Relaxed structures from a DFT study of interstitial H in amorphous Ga2O3

They can include metastable forms and reference structures, such as a clean host or a free molecule. Learned potentials proposed many of the starting structures, and made any amorphous part.

A periodic cell (Ga72HO108, charge +1), relaxed in r2SCAN:
181
Lattice="12.9124 0 0 0 12.9124 0 0 0 12.9124" pbc="T T T"
Ga 4.51 5.06 0.02
Ga 10.261 6.537 0.041
O 4.133 6.906 0.231
O 4.436 3.139 0.329
Ga 7.78 1.909 0.642
Ga 0.33 3.297 0.694
O 0.447 8.813 0.801
O 11.372 3.385 0.929
Ga 8.194 11.834 0.915
O 0.968 1.62 0.97
O 7.377 10.224 1.003
O 9.253 5.144 1.087
O 7.01 0.301 1.193
Ga 0.964 10.505 1.284
O 2.773 10.929 1.25
Ga 7.446 5.007 1.355
O 11.496 6.254 1.399
Ga 0.443 6.435 1.377
Ga 10.845 0.386 1.549
O 0.252 12.188 1.584
O 9.325 1.514 1.715
O 6.908 3.255 1.687
O 1.085 4.646 1.707
Ga 4.175 9.81 1.736
O 9.896 11.683 1.729
Ga 3.654 12.54 1.724
O 4.41 5.047 1.938
Ga 5.045 3.165 2.104
Ga 4.728 7.031 2.125
Ga 10.676 4.597 2.246
O 4.762 1.219 2.326
O 6.783 6.385 2.331
O 3.162 8.27 2.28
O 5.624 8.758 2.251
O 5.011 11.445 2.458
Ga 0.748 0.797 2.721
Ga 6.303 0.031 2.911
O 11.763 0.983 3
O 2.542 0.14 3.119
O 0.523 7.1 3.133
Ga 6.898 9.839 3.069
O 1.041 10.11 3.231
O 7.652 11.614 3.299
Ga 1.779 8.44 3.43
Ga 9.455 11.014 3.428
Ga 8.949 1.912 3.505
O 9.548 3.639 3.483
Ga 0.814 4.251 3.51
O 8.711 9.326 3.541
O 11.984 4.84 3.646
O 1.23 2.484 3.71
O 7.197 1.478 3.847
O 4.294 3.196 3.839
Ga 3.796 1.329 4.029
O 9.822 6.325 4.018
O 4.682 6.594 4.01
Ga 6.519 6.403 4.137
Ga 11.772 6.731 4.073
Ga 3.866 4.954 4.275
O 11.162 8.487 4.419
O 2.037 5.192 4.546
Ga 1.523 11.331 4.541
O 10.895 11.302 4.532
O 5.278 0.106 4.673
Ga 9.247 7.986 4.743
O 0.559 12.897 4.679
Ga 11.573 0.253 4.804
O 9.779 0.874 4.803
O 7.229 4.831 4.793
Ga 9.089 4.808 4.801
O 6.023 10.002 4.912
O 7.329 7.72 5.055
O 3.163 10.65 5.129
O 2.166 8.051 5.228
Ga 4.848 11.335 5.272
Ga 1.179 1.822 5.473
Ga 11.699 9.879 5.458
O 2.928 1.148 5.64
Ga 6.632 1.228 5.615
O 12.242 1.905 5.741
Ga 1.425 6.482 5.81
O 12.481 6.413 5.875
O 0.488 10.453 5.883
O 4.742 4.946 5.988
O 7.909 2.634 6.143
Ga 6.296 3.878 6.158
Ga 6.444 8.77 6.34
O 5.326 2.273 6.481
O 9.9 4.576 6.453
O 9.573 7.519 6.528
Ga 2.893 9.255 6.503
Ga 9.406 0.624 6.583
O 7.677 12.91 6.575
O 1.775 3.042 6.822
O 10.968 12.567 6.9
O 4.574 8.583 7.035
Ga 3.496 2.204 7.147
Ga 11.265 5.675 7.079
O 5.077 11.761 7.183
O 2.211 5.778 7.314
O 11.605 9.432 7.323
O 7.537 9.939 7.346
Ga 11.853 2.536 7.365
H 7.925 7.26 7.354
Ga 8.733 3.559 7.553
Ga 3.986 5.39 7.56
Ga 6.88 11.633 7.614
O 7.147 4.549 7.656
O 7.011 7.332 7.717
Ga 0.533 10.055 7.717
O 2.45 10.647 7.738
O 10.007 2.046 7.753
O 12.318 4.267 7.782
O 1.453 8.395 7.782
Ga 10.322 8.282 7.974
Ga 1.275 4.336 8.141
O 3.02 0.799 8.334
Ga 3.584 11.926 8.284
O 3.869 3.724 8.359
Ga 11.782 12.698 8.534
O 12.57 1.486 8.705
O 10.754 6.493 8.675
Ga 6.692 5.766 8.904
O 4.904 6.34 8.855
Ga 4.853 8.257 8.863
O 12.909 11.313 9.033
O 7.602 11.757 9.279
O 9.153 3.829 9.389
O 9.399 8.87 9.405
Ga 7.718 9.799 9.376
Ga 1.711 7.759 9.481
O 5.889 9.537 9.52
Ga 9.857 1.854 9.697
O 1.513 3.422 9.691
O 1.189 6.044 9.697
O 10.48 0.049 9.829
O 8.046 1.473 9.855
Ga 9.723 5.541 9.903
Ga 4.264 3.71 10.146
Ga 2.627 0.852 10.159
O 6.094 4.098 10.169
O 7.974 6.219 10.158
O 3.436 8.201 10.167
O 3.432 12.008 10.187
Ga 0.095 2.454 10.419
O 0.612 8.879 10.535
O 3.979 1.971 10.71
O 11.152 2.571 10.824
Ga 7.369 2.954 10.787
Ga 12.88 10.608 10.764
Ga 7.381 12.808 10.828
O 1.035 0.952 11.071
Ga 1.537 5.067 11.201
O 8.231 9.969 11.242
Ga 9.804 8.979 11.294
O 11.065 10.53 11.29
O 3.434 4.867 11.35
O 10.454 5.253 11.55
Ga 10.425 12.233 11.527
O 6.119 11.64 11.615
O 6.153 8.109 11.696
Ga 4.29 11.503 11.731
Ga 7.331 6.746 11.849
Ga 4.298 8.128 11.826
O 6.53 1.567 11.877
O 0.415 3.754 11.869
O 11.192 7.857 11.862
Ga 0.074 8.06 12.109
O 0.871 11.322 12.141
O 8.739 12.581 12.137
O 8.638 2.97 12.209
Ga 10.411 3.543 12.258
Ga 6.677 9.864 12.252
Ga 4.75 1.606 12.355
O 0.978 6.472 12.489
O 8.817 7.587 12.477
O 4.5 9.843 12.586
O 11.458 0.352 12.691
O 6.483 5.323 12.667
Ga 0.459 0.129 12.758
O 3.843 0.073 12.807

A periodic cell (Ga72HO108, charge +1), relaxed in HSE06:
181
Lattice="12.9124 0 0 0 12.9124 0 0 0 12.9124" pbc="T T T"
Ga 10.258 6.54 0.031
O 4.139 6.913 0.209
O 4.461 3.135 0.303
Ga 7.792 1.918 0.67
Ga 0.311 3.303 0.693
O 0.438 8.837 0.806
O 11.357 3.409 0.918
Ga 8.196 11.829 0.925
O 0.935 1.627 0.964
O 7.378 10.225 0.999
O 9.242 5.162 1.087
O 7.036 0.309 1.202
Ga 7.435 5.023 1.339
Ga 0.974 10.511 1.294
O 2.778 10.933 1.281
O 11.479 6.258 1.398
Ga 0.422 6.413 1.394
Ga 10.842 0.383 1.549
O 0.266 12.19 1.584
O 9.338 1.521 1.734
O 6.91 3.271 1.681
O 1.058 4.635 1.726
Ga 4.175 9.808 1.736
O 9.898 11.685 1.734
Ga 3.671 12.543 1.722
O 4.423 5.046 1.884
Ga 5.041 3.183 2.082
Ga 4.719 7.019 2.107
Ga 10.661 4.61 2.241
O 4.798 1.234 2.322
O 6.764 6.382 2.325
O 3.163 8.263 2.283
O 5.614 8.76 2.266
O 5.02 11.454 2.457
Ga 0.757 0.799 2.709
Ga 6.314 0.037 2.911
O 11.768 0.965 2.996
O 2.561 0.21 3.075
O 0.508 7.1 3.137
Ga 6.891 9.842 3.074
O 1.048 10.095 3.24
O 7.658 11.611 3.289
Ga 1.779 8.423 3.427
Ga 9.456 11.01 3.423
Ga 8.969 1.918 3.525
O 9.543 3.653 3.49
Ga 0.791 4.253 3.527
O 8.708 9.333 3.527
O 11.966 4.856 3.647
O 1.193 2.489 3.722
O 4.271 3.212 3.813
O 7.223 1.47 3.853
Ga 3.815 1.342 4.011
O 9.813 6.343 4.041
O 4.661 6.555 3.988
Ga 6.496 6.408 4.125
Ga 11.758 6.74 4.09
Ga 3.844 4.941 4.316
O 11.149 8.486 4.449
O 10.882 11.302 4.545
O 2.016 5.19 4.565
Ga 1.501 11.293 4.564
O 0.577 12.875 4.649
O 5.289 0.119 4.671
Ga 9.218 8.004 4.737
Ga 11.586 0.243 4.783
O 9.801 0.885 4.823
Ga 9.081 4.823 4.803
O 7.225 4.864 4.813
O 6.016 10.037 4.911
O 7.282 7.757 5.006
O 3.158 10.662 5.139
O 2.155 8.051 5.238
Ga 4.838 11.359 5.275
Ga 1.197 1.793 5.46
Ga 11.676 9.881 5.481
O 2.948 1.141 5.621
Ga 6.647 1.241 5.613
O 12.269 1.841 5.765
Ga 1.42 6.486 5.832
O 12.475 6.405 5.891
O 0.467 10.447 5.899
O 4.735 4.943 6.006
O 7.902 2.663 6.131
Ga 6.302 3.889 6.166
Ga 6.442 8.801 6.323
O 5.331 2.282 6.469
O 9.898 4.597 6.451
O 9.446 7.638 6.537
Ga 2.893 9.259 6.505
O 7.68 0.02 6.592
Ga 9.425 0.585 6.592
O 1.797 3.006 6.809
O 10.961 12.527 6.934
O 4.575 8.608 7.032
Ga 3.514 2.18 7.139
Ga 11.314 5.605 7.098
O 5.07 11.776 7.187
O 2.201 5.75 7.324
H 7.949 7.335 7.296
O 11.612 9.409 7.331
O 7.519 9.967 7.345
Ga 11.856 2.476 7.376
Ga 8.744 3.558 7.542
Ga 3.98 5.374 7.581
Ga 6.87 11.653 7.621
O 10.008 2.025 7.743
O 7.146 4.534 7.674
O 7.029 7.354 7.666
Ga 0.53 10.041 7.726
O 2.442 10.651 7.732
O 12.344 4.207 7.766
O 1.467 8.397 7.8
Ga 10.314 8.275 7.961
Ga 1.302 4.274 8.117
O 3.023 0.792 8.335
Ga 3.577 11.921 8.286
O 3.852 3.71 8.368
O 10.74 6.479 8.63
Ga 11.773 12.671 8.561
O 12.562 1.457 8.728
Ga 6.726 5.833 8.834
O 4.928 6.35 8.827
Ga 4.855 8.266 8.849
O 12.903 11.289 9.044
O 7.588 11.766 9.284
O 9.205 3.829 9.351
O 9.407 8.868 9.4
Ga 7.731 9.811 9.367
Ga 1.721 7.769 9.503
O 5.916 9.509 9.518
Ga 9.861 1.859 9.696
O 1.494 3.423 9.694
O 1.196 6.068 9.727
O 10.477 0.051 9.846
O 8.059 1.477 9.872
Ga 9.721 5.537 9.885
O 7.974 6.221 10.13
Ga 2.626 0.839 10.161
Ga 4.271 3.69 10.152
O 6.086 4.062 10.188
O 3.456 8.2 10.159
O 3.438 12.002 10.186
Ga 0.093 2.453 10.434
O 0.632 8.88 10.567
O 3.969 1.956 10.713
O 11.15 2.569 10.834
Ga 7.338 2.92 10.81
Ga 12.889 10.601 10.78
Ga 7.385 12.803 10.842
O 1.041 0.957 11.077
Ga 1.538 5.075 11.209
O 8.25 9.972 11.23
O 3.432 4.855 11.343
Ga 9.818 8.979 11.283
O 11.074 10.53 11.292
O 10.43 5.255 11.539
Ga 10.423 12.225 11.535
O 6.122 11.62 11.61
O 6.163 8.126 11.711
Ga 4.297 11.496 11.73
Ga 7.335 6.756 11.82
Ga 4.311 8.145 11.822
O 6.527 1.525 11.875
O 0.423 3.759 11.873
O 11.199 7.858 11.865
Ga 0.078 8.059 12.132
O 0.878 11.335 12.139
O 8.741 12.562 12.145
O 8.625 2.964 12.216
Ga 10.394 3.549 12.25
Ga 6.703 9.868 12.243
Ga 4.751 1.594 12.351
O 8.824 7.586 12.447
O 0.968 6.47 12.519
O 6.492 5.344 12.647
O 4.476 9.846 12.589
O 11.456 0.335 12.699
Ga 0.454 0.129 12.76
O 3.858 0.061 12.808
Ga 4.524 5.067 12.902

A periodic cell (Ga72HO108, charge +1), relaxed in r2SCAN:
181
Lattice="12.9124 0 0 0 12.9124 0 0 0 12.9124" pbc="T T T"
Ga 10.277 6.519 0.022
O 4.187 6.903 0.087
O 4.765 3.114 0.181
Ga 0.28 3.313 0.759
O 0.396 8.815 0.775
Ga 7.915 2.06 0.882
O 11.313 3.372 0.944
O 0.907 1.621 0.996
O 7.382 10.306 1.026
O 6.992 0.492 1.131
O 9.238 5.168 1.101
Ga 8.208 11.97 1.061
Ga 0.853 10.514 1.293
Ga 7.434 5.137 1.368
O 11.499 6.221 1.376
Ga 0.446 6.416 1.41
Ga 3.817 9.508 1.475
O 2.698 10.916 1.549
Ga 10.983 0.205 1.621
O 4.449 5.048 1.733
O 9.963 11.559 1.718
O 0.122 12.204 1.652
O 9.386 1.373 1.83
O 6.971 3.393 1.811
O 1.032 4.629 1.81
Ga 3.733 12.482 1.785
Ga 4.684 6.953 2.04
Ga 5.057 3.266 2.054
O 5.384 8.826 2.129
Ga 10.675 4.618 2.25
O 2.941 7.996 2.161
O 4.796 1.377 2.309
O 6.734 6.509 2.345
O 5.195 11.613 2.549
Ga 0.751 0.847 2.756
Ga 6.602 10.131 2.844
Ga 6.345 0.271 2.919
O 2.581 0.29 3.034
O 11.731 1.019 3.074
O 7.748 11.789 3.127
O 0.414 7.083 3.16
O 0.903 10.024 3.237
Ga 1.689 8.368 3.432
Ga 9.423 10.924 3.418
O 9.56 3.621 3.48
Ga 9.096 1.857 3.609
Ga 0.774 4.326 3.644
O 11.913 4.864 3.719
O 8.5 9.365 3.66
O 1.194 2.535 3.771
O 4.229 3.348 3.814
O 4.598 6.544 3.938
Ga 3.779 1.488 3.977
O 7.312 1.584 3.98
O 9.743 6.367 3.992
Ga 6.426 6.438 4.147
Ga 11.707 6.754 4.125
O 11.073 8.514 4.415
Ga 3.728 5.005 4.477
Ga 1.449 11.267 4.49
O 10.852 11.308 4.537
O 5.309 0.329 4.623
O 0.578 12.862 4.61
Ga 9.072 4.824 4.745
O 1.93 5.29 4.73
O 5.958 10.19 4.705
Ga 11.574 0.223 4.829
O 7.206 4.87 4.772
Ga 9.156 8.013 4.768
O 3.167 10.73 4.949
O 9.803 0.887 4.996
Ga 4.799 11.562 5.101
O 2.185 8.097 5.228
O 7.209 7.619 5.277
Ga 1.207 1.759 5.481
Ga 11.664 9.89 5.454
O 2.958 1.117 5.591
Ga 6.628 1.279 5.726
O 12.283 1.776 5.792
O 12.43 6.478 5.939
O 0.463 10.454 5.87
O 4.758 5.061 6.081
Ga 6.412 9.051 6.078
Ga 6.269 3.986 6.175
Ga 1.35 6.734 6.167
Ga 3.066 9.367 6.272
O 7.739 2.828 6.396
O 9.924 4.542 6.383
O 5.287 2.367 6.489
O 9.489 7.478 6.517
O 7.61 0.045 6.742
Ga 9.404 0.409 6.731
O 4.688 8.647 6.843
O 1.785 2.885 6.881
H 7.775 5.985 6.894
O 4.988 11.964 6.946
O 10.979 12.413 7
Ga 11.306 5.565 7.08
Ga 3.514 2.039 7.19
O 7.486 10.026 7.225
O 11.632 9.373 7.278
Ga 11.87 2.408 7.399
O 2.207 5.673 7.408
O 7.372 5.313 7.488
Ga 8.867 3.567 7.579
O 12.335 4.157 7.74
Ga 3.986 5.316 7.709
O 1.291 8.163 7.73
Ga 0.572 9.933 7.671
O 2.475 10.448 7.67
Ga 6.625 11.604 7.725
O 10.022 1.969 7.763
Ga 10.393 8.172 7.893
Ga 1.295 4.191 8.115
O 3.107 0.609 8.355
O 3.813 3.614 8.401
Ga 3.713 11.629 8.422
O 10.763 6.406 8.643
Ga 11.844 12.576 8.606
Ga 4.9 8.672 8.744
O 12.567 1.4 8.761
O 4.924 6.392 8.791
O 6.709 8.213 8.918
Ga 6.726 6.327 8.958
O 5.095 10.487 9.029
O 0.083 11.199 9.046
Ga 7.895 9.687 9.221
O 9.152 3.833 9.346
O 9.602 8.894 9.334
O 7.609 11.622 9.284
Ga 1.758 7.712 9.456
Ga 9.91 1.733 9.705
O 1.436 3.42 9.733
O 8.144 1.36 9.845
O 1.149 6.07 9.805
Ga 9.726 5.506 9.905
O 10.535 12.855 9.884
O 3.509 8.234 9.995
Ga 2.53 0.735 10.124
O 6.091 3.904 10.143
Ga 4.279 3.551 10.174
O 8.031 6.24 10.228
O 3.138 11.886 10.289
Ga 0.063 2.436 10.485
O 0.745 8.868 10.576
O 3.746 1.91 10.821
O 11.116 2.552 10.841
Ga 7.286 2.721 10.778
Ga 0.084 10.579 10.812
Ga 7.339 12.665 10.838
O 0.941 0.892 11.077
O 8.312 9.873 11.123
Ga 1.552 5.014 11.218
Ga 9.937 8.959 11.238
O 3.453 4.809 11.296
O 11.161 10.479 11.343
O 6.351 1.246 11.516
O 10.399 5.195 11.566
O 6.151 8.272 11.646
O 6.039 11.427 11.616
Ga 10.41 12.145 11.588
Ga 4.278 8.111 11.681
Ga 4.194 11.397 11.688
O 11.254 7.747 11.769
O 0.413 3.728 11.929
Ga 7.366 6.891 11.861
Ga 0.132 7.987 12.089
O 8.558 2.865 12.244
Ga 6.875 9.888 12.249
O 8.698 12.422 12.157
Ga 4.735 1.476 12.34
Ga 10.341 3.494 12.273
O 0.875 11.313 12.265
O 8.873 7.663 12.526
O 3.985 9.74 12.495
O 6.554 5.444 12.641
O 1.027 6.428 12.552
O 11.423 0.323 12.713
Ga 0.423 0.147 12.774
Ga 4.609 5.052 12.773
O 3.873 12.855 12.873

A periodic cell (Ga72HO108, charge +1), relaxed in HSE06:
181
Lattice="12.9124 0 0 0 12.9124 0 0 0 12.9124" pbc="T T T"
Ga 10.274 6.522 0.017
O 4.192 6.905 0.079
O 4.78 3.111 0.174
Ga 0.265 3.315 0.753
O 0.396 8.844 0.77
Ga 7.933 2.075 0.909
O 11.302 3.394 0.93
O 0.878 1.625 0.989
O 7.385 10.305 1.027
O 7.025 0.502 1.14
O 9.229 5.184 1.108
Ga 8.209 11.964 1.066
Ga 0.863 10.526 1.294
Ga 7.426 5.149 1.36
O 11.486 6.222 1.376
Ga 0.428 6.389 1.421
Ga 3.808 9.498 1.467
Ga 10.978 0.212 1.621
O 2.708 10.918 1.555
O 0.133 12.207 1.646
O 4.455 5.046 1.715
O 9.96 11.571 1.731
O 9.402 1.393 1.85
O 6.976 3.408 1.813
O 1.013 4.615 1.821
Ga 3.742 12.482 1.782
Ga 5.063 3.271 2.043
Ga 4.684 6.949 2.033
O 5.376 8.834 2.128
Ga 10.665 4.626 2.248
O 2.946 7.993 2.167
O 4.831 1.388 2.309
O 6.72 6.507 2.344
O 5.207 11.628 2.539
Ga 0.758 0.845 2.744
Ga 6.585 10.146 2.837
Ga 6.357 0.277 2.919
O 2.599 0.343 2.992
O 11.739 1.005 3.071
O 7.748 11.784 3.126
O 0.406 7.084 3.155
O 0.92 10.014 3.237
Ga 1.688 8.355 3.429
Ga 9.42 10.925 3.421
O 9.563 3.629 3.491
Ga 9.108 1.863 3.627
Ga 0.763 4.321 3.654
O 11.908 4.874 3.716
O 8.506 9.373 3.668
O 1.162 2.532 3.781
O 4.213 3.352 3.795
O 4.593 6.524 3.929
Ga 3.798 1.494 3.963
O 7.33 1.574 3.992
O 9.746 6.377 4.005
Ga 6.417 6.438 4.143
Ga 11.706 6.759 4.135
O 11.077 8.514 4.435
Ga 3.719 4.997 4.478
Ga 1.44 11.24 4.503
O 10.846 11.308 4.549
O 5.319 0.332 4.618
O 0.596 12.844 4.579
Ga 9.07 4.837 4.745
O 1.923 5.285 4.732
O 5.947 10.204 4.699
Ga 11.585 0.211 4.809
O 7.206 4.881 4.778
Ga 9.152 8.022 4.767
O 9.822 0.89 5.007
O 3.165 10.739 4.96
Ga 4.796 11.575 5.11
O 2.174 8.099 5.235
O 7.189 7.633 5.255
Ga 1.22 1.729 5.468
Ga 11.651 9.891 5.473
O 2.974 1.111 5.574
Ga 6.632 1.278 5.73
O 12.308 1.705 5.82
O 0.449 10.456 5.88
O 12.43 6.473 5.95
O 4.745 5.045 6.082
Ga 6.41 9.064 6.063
Ga 6.269 3.993 6.177
Ga 1.347 6.738 6.184
Ga 3.065 9.37 6.272
O 7.731 2.836 6.406
O 9.918 4.554 6.382
O 5.291 2.368 6.482
O 9.445 7.527 6.523
Ga 9.406 0.392 6.731
O 7.61 0.05 6.75
O 4.689 8.668 6.843
O 1.799 2.852 6.869
H 7.774 5.987 6.878
O 4.988 11.986 6.943
O 10.953 12.382 7.034
Ga 11.324 5.535 7.084
Ga 3.526 2.023 7.18
O 7.469 10.031 7.224
O 11.64 9.356 7.285
Ga 11.871 2.372 7.401
O 2.194 5.656 7.413
O 7.363 5.331 7.474
Ga 8.881 3.554 7.568
O 12.348 4.122 7.704
Ga 3.978 5.308 7.712
O 1.309 8.172 7.742
Ga 0.573 9.931 7.677
O 2.475 10.454 7.666
Ga 6.614 11.604 7.732
O 10.025 1.957 7.762
Ga 10.392 8.162 7.888
Ga 1.307 4.15 8.083
O 3.106 0.609 8.36
O 3.803 3.607 8.402
Ga 3.707 11.643 8.412
O 10.755 6.391 8.623
Ga 11.832 12.562 8.62
Ga 4.902 8.708 8.738
O 12.557 1.386 8.774
O 4.927 6.385 8.774
Ga 6.724 6.361 8.924
O 6.699 8.236 8.929
O 5.1 10.519 9.004
O 0.076 11.189 9.052
Ga 7.908 9.693 9.215
O 9.17 3.833 9.324
O 9.604 8.882 9.331
O 7.609 11.618 9.283
Ga 1.775 7.738 9.473
Ga 9.914 1.733 9.708
O 1.406 3.45 9.726
O 1.164 6.114 9.842
O 8.155 1.356 9.868
Ga 9.71 5.504 9.891
O 10.538 12.86 9.902
O 3.536 8.247 9.992
Ga 2.531 0.724 10.132
Ga 4.271 3.542 10.175
O 6.078 3.864 10.168
O 8.015 6.238 10.203
O 3.154 11.888 10.291
Ga 0.063 2.444 10.489
O 0.758 8.877 10.599
O 3.733 1.908 10.826
O 11.114 2.559 10.842
Ga 7.27 2.689 10.8
Ga 0.083 10.577 10.82
Ga 7.342 12.645 10.842
O 0.945 0.907 11.079
O 8.323 9.865 11.116
Ga 1.551 5.024 11.219
Ga 9.947 8.955 11.23
O 3.449 4.796 11.301
O 11.162 10.479 11.338
O 6.336 1.211 11.506
O 10.371 5.201 11.558
O 6.043 11.401 11.61
Ga 10.407 12.138 11.593
Ga 4.295 8.119 11.683
O 6.16 8.274 11.655
Ga 4.203 11.395 11.692
Ga 7.37 6.887 11.84
O 11.26 7.753 11.78
O 0.422 3.733 11.929
Ga 0.138 7.989 12.104
Ga 6.898 9.881 12.249
O 8.697 12.397 12.16
Ga 4.732 1.476 12.335
O 8.551 2.861 12.255
Ga 10.328 3.502 12.263
O 0.871 11.332 12.257
O 8.875 7.656 12.503
O 3.975 9.739 12.494
O 6.555 5.455 12.634
O 1.016 6.428 12.578
O 11.416 0.312 12.719
Ga 0.413 0.152 12.77
Ga 4.615 5.053 12.763
O 3.892 12.851 12.874

A periodic cell (Ga72HO108, charge +1), relaxed in r2SCAN:
181
Lattice="12.9124 0 0 0 12.9124 0 0 0 12.9124" pbc="T T T"
Ga 4.468 5.099 0.034
O 4.128 6.935 0.254
O 4.322 3.217 0.398
Ga 7.739 1.991 0.641
Ga 0.33 3.276 0.666
O 0.438 8.788 0.808
O 0.974 1.613 0.934
O 11.359 3.353 0.874
Ga 8.227 11.892 0.912
O 7.428 10.269 0.98
O 9.256 5.173 1.069
O 7.069 0.343 1.203
Ga 0.929 10.504 1.274
Ga 7.446 5.092 1.381
O 11.501 6.221 1.384
Ga 0.46 6.382 1.358
O 2.733 10.943 1.365
Ga 10.823 0.464 1.504
O 0.224 12.193 1.605
O 9.315 1.586 1.728
O 6.916 3.339 1.713
O 1.077 4.591 1.711
Ga 4.142 9.817 1.718
O 9.918 11.738 1.746
Ga 3.703 12.55 1.709
O 4.447 5.13 2.012
Ga 5.065 3.208 2.115
O 5.637 8.782 2.14
Ga 10.688 4.546 2.179
Ga 4.765 7.076 2.157
O 4.868 1.271 2.284
O 3.181 8.277 2.309
O 6.876 6.465 2.42
O 5.068 11.441 2.415
Ga 0.797 0.791 2.676
Ga 6.338 0.131 2.912
O 11.765 1.093 2.922
Ga 6.813 9.99 2.932
O 2.61 0.334 2.985
O 0.584 7.006 3.106
O 0.869 9.998 3.246
O 7.657 11.696 3.295
Ga 1.768 8.4 3.408
Ga 9.418 11.066 3.432
Ga 8.961 1.963 3.529
O 9.532 3.712 3.473
Ga 0.82 4.238 3.522
H 11.844 9.08 3.498
O 8.631 9.384 3.483
O 11.955 4.822 3.629
O 1.149 2.467 3.763
O 4.268 3.225 3.816
O 7.231 1.543 3.912
Ga 3.822 1.38 3.991
Ga 11.792 6.697 4.015
O 11.289 8.488 4.028
O 4.736 6.679 4.063
Ga 3.896 5.009 4.228
Ga 6.564 6.46 4.219
O 9.853 6.466 4.399
O 2.054 5.185 4.542
O 0.561 12.812 4.507
O 5.29 0.153 4.609
Ga 11.578 0.281 4.598
Ga 1.285 11.13 4.65
O 10.824 11.358 4.578
Ga 9.235 8.198 4.738
O 5.906 10.076 4.745
O 7.223 4.846 4.806
Ga 9.067 4.845 4.82
O 9.811 0.929 4.859
O 3.054 10.604 5.031
O 2.121 8.044 5.22
Ga 4.703 11.419 5.205
O 7.407 7.677 5.32
Ga 1.208 1.667 5.46
O 2.961 1.031 5.591
Ga 6.62 1.237 5.667
O 12.271 1.618 5.827
Ga 1.424 6.467 5.819
O 12.464 6.42 5.852
O 4.726 4.942 5.964
Ga 6.324 8.939 6.146
O 0.22 10.549 6.062
Ga 6.285 3.941 6.236
Ga 11.246 10.385 6.202
O 7.813 2.706 6.25
O 9.947 8.934 6.298
O 9.942 4.484 6.417
O 5.313 2.284 6.506
Ga 2.947 9.208 6.468
Ga 9.436 0.448 6.604
O 7.673 12.883 6.583
O 1.782 2.817 6.839
O 4.631 8.539 6.924
Ga 11.391 5.469 7.011
O 5.063 11.842 7.027
O 10.804 12.141 7.108
Ga 3.53 1.99 7.174
O 2.139 5.647 7.288
O 7.405 9.89 7.292
Ga 11.823 2.382 7.379
Ga 3.937 5.313 7.541
Ga 8.696 3.624 7.558
O 7.219 4.875 7.613
O 2.505 10.654 7.63
Ga 6.788 11.591 7.599
O 9.995 1.889 7.73
O 12.367 4.104 7.737
O 1.601 8.345 7.79
Ga 0.706 10.053 7.83
O 11.807 9.493 7.902
Ga 10.463 8.292 8
Ga 1.352 4.131 8.075
O 3.769 3.644 8.347
O 3.222 0.605 8.383
O 10.582 6.427 8.39
Ga 3.84 11.544 8.524
Ga 11.8 12.58 8.643
O 12.559 1.374 8.717
O 4.81 6.312 8.748
Ga 4.892 8.444 8.849
O 6.689 7.951 8.915
Ga 6.62 5.956 8.984
Ga 7.72 9.531 9.239
O 5.064 10.259 9.225
O 0.201 11.403 9.15
O 7.662 11.566 9.197
O 9.213 3.762 9.322
O 9.431 8.707 9.402
Ga 1.792 7.709 9.501
Ga 9.804 1.796 9.678
O 1.475 3.381 9.704
O 1.138 6.054 9.717
Ga 9.701 5.506 9.845
O 7.985 1.393 9.916
O 10.443 12.911 9.856
Ga 2.618 0.773 10.12
Ga 4.236 3.682 10.124
O 6.065 4.058 10.119
O 3.496 8.134 10.189
O 7.985 6.059 10.252
O 3.221 11.92 10.327
Ga 0.078 2.398 10.43
O 0.701 8.859 10.565
Ga 7.492 12.606 10.713
O 3.907 1.966 10.753
O 11.131 2.526 10.776
Ga 7.283 2.91 10.83
Ga 0.019 10.564 10.79
O 1.024 0.917 11.075
O 8.168 9.882 11.12
Ga 1.523 5.033 11.166
O 3.421 4.862 11.337
Ga 9.806 8.956 11.266
O 11.081 10.486 11.272
O 10.493 5.251 11.476
Ga 10.47 12.189 11.548
O 6.135 8.189 11.626
O 6.146 11.662 11.601
Ga 4.306 11.508 11.706
O 0.369 3.747 11.849
Ga 7.319 6.807 11.838
O 11.214 7.834 11.835
Ga 4.284 8.151 11.848
O 6.458 1.737 12.041
Ga 0.102 8.026 12.105
O 8.761 12.494 12.104
O 8.65 2.983 12.17
Ga 10.421 3.534 12.182
O 0.829 11.271 12.229
Ga 6.693 9.898 12.254
Ga 4.667 1.675 12.411
O 0.995 6.436 12.494
O 8.83 7.609 12.474
O 4.49 9.874 12.613
O 11.463 0.363 12.674
O 6.452 5.418 12.713
Ga 0.47 0.114 12.757
O 3.881 0.067 12.822
Ga 10.276 6.524 12.911
